Relaxed crystal structures

SrLa3Sb4Te4 (P4mm), relaxed in r2SCAN+rVV10:
{"group": "P4mm", "cell": {"a": 6.242, "c": 9.674}, "sites": [["Sb", "4d", 0.254, 0.254, 0], ["Sr", "1a", 0, 0, 0.2868], ["La", "1b", 0.5, 0.5, 0.2842], ["La", "2c", 0.5, 0, 0.7227], ["Te", "1a", 0, 0, 0.6419], ["Te", "1b", 0.5, 0.5, 0.6316], ["Te", "2c", 0.5, 0, 0.3765]]}

AcSbTe (P4/nmm), relaxed in r2SCAN+rVV10:
{"group": "P4/nmm", "origin": 2, "cell": {"a": 4.501, "c": 10.002}, "sites": [["Sb", "2a", 0.75, 0.25, 0], ["Ac", "2c", 0.25, 0.25, 0.2791], ["Te", "2c", 0.25, 0.25, 0.6252]]}

LaSbTe (Pnma), relaxed in r2SCAN+rVV10:
{"group": "Pnma", "cell": {"a": 19.326, "b": 4.393, "c": 4.422}, "sites": [["La", "4c", 0.1396, 0.25, 0.2364], ["Sb", "4c", 0.0013, 0.25, 0.723], ["Te", "4c", 0.3135, 0.25, 0.2378]]}

LaYSb2Te2 (P4mm), relaxed in r2SCAN+rVV10:
{"group": "P4mm", "cell": {"a": 4.32, "c": 9.481}, "sites": [["Sb", "2c", 0.5, 0, 0], ["La", "1a", 0, 0, 0.2825], ["Y", "1b", 0.5, 0.5, 0.7305], ["Te", "1a", 0, 0, 0.6382], ["Te", "1b", 0.5, 0.5, 0.3892]]}

La3YSb4Te4 (P4mm), relaxed in r2SCAN+rVV10:
{"group": "P4mm", "cell": {"a": 6.165, "c": 9.581}, "sites": [["Sb", "4d", 0.2472, 0.2472, 0], ["Y", "1a", 0, 0, 0.2728], ["La", "1b", 0.5, 0.5, 0.2762], ["La", "2c", 0.5, 0, 0.7189], ["Te", "1a", 0, 0, 0.6128], ["Te", "1b", 0.5, 0.5, 0.6248], ["Te", "2c", 0.5, 0, 0.3678]]}

YAcSb2Te2 (P4mm), relaxed in r2SCAN+rVV10:
{"group": "P4mm", "cell": {"a": 4.371, "c": 9.685}, "sites": [["Sb", "2c", 0.5, 0, 0], ["Ac", "1a", 0, 0, 0.2884], ["Y", "1b", 0.5, 0.5, 0.7369], ["Te", "1a", 0, 0, 0.648], ["Te", "1b", 0.5, 0.5, 0.4036]]}

La3YSb4Te4 (Cm), relaxed in r2SCAN+rVV10:
{"group": "Cm", "cell": {"a": 8.738, "b": 8.715, "c": 9.579, "beta": 90.44}, "sites": [["Sb", "2a", 0.2347, 0, 0.002], ["Sb", "2a", 0.7399, 0, 0.0012], ["Sb", "4b", 0.0041, 0.248, 0.9993], ["Y", "2a", 0.9925, 0, 0.2735], ["La", "2a", 0.4928, 0, 0.2772], ["La", "4b", 0.2482, 0.25, 0.7192], ["Te", "2a", -0.0032, 0, 0.6132], ["Te", "2a", 0.4966, 0, 0.6254], ["Te", "4b", 0.2445, 0.2502, 0.3683]]}

La3YSb4Te4 (Pmm2), relaxed in r2SCAN+rVV10:
{"group": "Pmm2", "cell": {"a": 8.731, "b": 4.349, "c": 9.566}, "sites": [["Sb", "2e", 0.2486, 0, 0], ["Sb", "1b", 0, 0.5, 0.0002], ["Sb", "1d", 0.5, 0.5, 0.9975], ["Y", "1a", 0, 0, 0.2709], ["La", "1c", 0.5, 0, 0.2757], ["La", "2f", 0.2486, 0.5, 0.7193], ["Te", "1a", 0, 0, 0.6155], ["Te", "1c", 0.5, 0, 0.6224], ["Te", "2f", 0.2397, 0.5, 0.366]]}

La3YSb4Te4 (Pm), relaxed in r2SCAN+rVV10:
{"group": "Pm", "cell": {"a": 4.375, "b": 4.359, "c": 19.169, "beta": 90.57}, "sites": [["Sb", "1a", 0.478, 0, 0.001], ["Sb", "1b", 0.0209, 0.5, 0.9989], ["La", "1a", 0.9954, 0, 0.1407], ["Te", "1b", 0.4989, 0.5, 0.1897], ["Te", "1a", 1.0043, 0, 0.3172], ["La", "1b", 0.5079, 0.5, 0.366], ["Sb", "1b", 1.0244, 0.5, 0.5059], ["Sb", "1a", 0.4772, 0, 0.508], ["La", "1a", -0.0077, 0, 0.6474], ["Te", "1b", 0.4961, 0.5, 0.6984], ["Te", "1a", 0.0024, 0, 0.8214], ["Y", "1b", 0.5083, 0.5, 0.8659]]}
